Relaxed surfaces of Sr2CoMoO6 (I4/m)

Miller indices refer to the conventional cell with roughly a = 5.5 Å, c = 8.0 Å. A slab's termination, or an adsorbate's site, needn't be the most stable one. Unless it was free, the lattice is the bulk crystal's, which may come from another functional.

A (101) slab with O added as an adsorbate (4 Co, 4 Mo, 25 O and 8 Sr atoms, net moment 0.5 μB), relaxed in RPBE with the first 27 atoms held:
41
Lattice="5.6585 0 0 0.0574 9.8614 0 0 0 24.6668" pbc="T T F"
Co 5.562 0.065 7.134
O 3.828 0.36 7.352
O 3.248 2.991 7.475
O 1.22 1.208 7.567
O 4.323 5.922 7.638
O 0.354 8.114 7.551
Sr 0.023 3.427 7.769
Sr 2.864 8.052 7.844
O 1.403 5.548 7.884
Mo 0.05 6.536 8.621
Mo 2.848 1.706 8.673
O 2.587 0.064 9.744
O 4.41 2.109 9.709
O 1.71 2.733 9.814
O 4.463 7.539 9.829
O 5.434 4.959 9.947
Sr 2.865 5.032 9.987
O 1.534 7.226 9.958
Sr 0.093 9.789 10.188
Co 0.039 3.283 11.083
Co 2.897 8.214 11.083
Sr 0.041 6.639 11.979
Sr 2.87 1.534 12.18
O 0.302 1.608 12.219
O 1.33 8.889 12.338
O 4.026 3.834 12.353
O 3.149 6.503 12.423
O 4.236 9.192 12.21
O 1.349 4.414 12.328
Mo 2.854 4.847 13.441
Mo 0.048 0.015 13.585
O 4.384 1.034 14.31
Sr 2.942 8.282 14.323
O 1.618 6.254 14.418
O 4.338 5.538 14.505
O 1.432 0.587 14.564
O 5.432 8.249 14.604
Sr 5.632 3.263 14.707
O 2.436 3.604 14.679
Co 0.113 6.395 15.361
O 0.317 5.298 16.58

A (101) slab with O added as an adsorbate (4 Co, 4 Mo, 25 O and 8 Sr atoms, net moment 0.1 μB), relaxed in RPBE with the first 27 atoms held:
41
Lattice="5.6585 0 0 0.0574 9.8614 0 0 0 24.6668" pbc="T T F"
Co 5.562 0.065 7.134
O 3.828 0.36 7.352
O 3.248 2.991 7.475
O 1.22 1.208 7.567
O 4.323 5.922 7.638
O 0.354 8.114 7.551
Sr 0.023 3.427 7.769
Sr 2.864 8.052 7.844
O 1.403 5.548 7.884
Mo 0.05 6.536 8.621
Mo 2.848 1.706 8.673
O 2.587 0.064 9.744
O 4.41 2.109 9.709
O 1.71 2.733 9.814
O 4.463 7.539 9.829
O 5.434 4.959 9.947
Sr 2.865 5.032 9.987
O 1.534 7.226 9.958
Sr 0.093 9.789 10.188
Co 0.039 3.283 11.083
Co 2.897 8.214 11.083
Sr 0.041 6.639 11.979
Sr 2.87 1.534 12.18
O 0.302 1.608 12.219
O 1.33 8.889 12.338
O 4.026 3.834 12.353
O 3.149 6.503 12.423
O 4.188 9.213 12.045
O 1.375 4.366 12.197
Mo 2.738 4.84 13.464
Mo 5.681 9.824 13.557
O 4.296 1.008 14.219
O 1.42 5.935 14.323
O 5.182 8.179 14.325
Sr 5.56 3.208 14.388
O 2.411 3.4 14.512
Sr 2.679 8.076 14.604
O 1.273 0.421 14.666
O 4.25 5.435 14.738
Co 5.595 6.554 15.454
O 0.874 7.281 16.653

A (101) slab with CO added as an adsorbate (1 C, 4 Co, 4 Mo, 25 O and 8 Sr atoms, net moment 0.4 μB), relaxed in RPBE with the first 27 atoms held:
42
Lattice="5.6585 0 0 0.0574 9.8614 0 0 0 24.6668" pbc="T T F"
Co 5.562 0.065 7.134
O 3.828 0.36 7.352
O 3.248 2.991 7.475
O 1.22 1.208 7.567
O 4.323 5.922 7.638
O 0.354 8.114 7.551
Sr 0.023 3.427 7.769
Sr 2.864 8.052 7.844
O 1.403 5.548 7.884
Mo 0.05 6.536 8.621
Mo 2.848 1.706 8.673
O 2.587 0.064 9.744
O 4.41 2.109 9.709
O 1.71 2.733 9.814
O 4.463 7.539 9.829
O 5.434 4.959 9.947
Sr 2.865 5.032 9.987
O 1.534 7.226 9.958
Sr 0.093 9.789 10.188
Co 0.039 3.283 11.083
Co 2.897 8.214 11.083
Sr 0.041 6.639 11.979
Sr 2.87 1.534 12.18
O 0.302 1.608 12.219
O 1.33 8.889 12.338
O 4.026 3.834 12.353
O 3.149 6.503 12.423
O 4.246 9.197 12.194
O 1.34 4.421 12.397
Mo 2.864 4.86 13.502
Mo 0.019 0.005 13.563
O 4.341 1.021 14.272
Sr 2.901 8.281 14.297
Sr 0.032 3.173 14.37
O 4.504 5.412 14.532
O 1.399 0.588 14.552
O 1.735 6.123 14.642
O 5.404 8.276 14.569
O 2.487 3.535 14.667
Co 0.089 6.532 15.402
C 5.589 6.585 17.204
O 5.502 6.564 18.362

A (101) slab (4 Co, 4 Mo, 24 O and 8 Sr atoms), relaxed in RPBE with the first 27 atoms held:
40
Lattice="5.6585 0 0 0.0574 9.8614 0 0 0 24.6668" pbc="T T F"
Co 5.562 0.065 7.134
O 3.828 0.36 7.352
O 3.248 2.991 7.475
O 1.22 1.208 7.567
O 4.323 5.922 7.638
O 0.354 8.114 7.551
Sr 0.023 3.427 7.769
Sr 2.864 8.052 7.844
O 1.403 5.548 7.884
Mo 0.05 6.536 8.621
Mo 2.848 1.706 8.673
O 2.587 0.064 9.744
O 4.41 2.109 9.709
O 1.71 2.733 9.814
O 4.463 7.539 9.829
O 5.434 4.959 9.947
Sr 2.865 5.032 9.987
O 1.534 7.226 9.958
Sr 0.093 9.789 10.188
Co 0.039 3.283 11.083
Co 2.897 8.214 11.083
Sr 0.041 6.639 11.979
Sr 2.87 1.534 12.18
O 0.302 1.608 12.219
O 1.33 8.889 12.338
O 4.026 3.834 12.353
O 3.149 6.503 12.423
O 4.261 9.203 12.211
O 1.325 4.457 12.455
Mo 0.025 0.031 13.546
Mo 2.888 4.862 13.493
O 4.333 1.023 14.281
Sr 2.925 8.377 14.322
Sr 0.052 3.141 14.397
O 1.413 0.644 14.527
O 4.51 5.359 14.603
O 5.436 8.318 14.618
O 2.483 3.579 14.694
O 1.898 6.208 14.806
Co 0.166 6.504 15.036
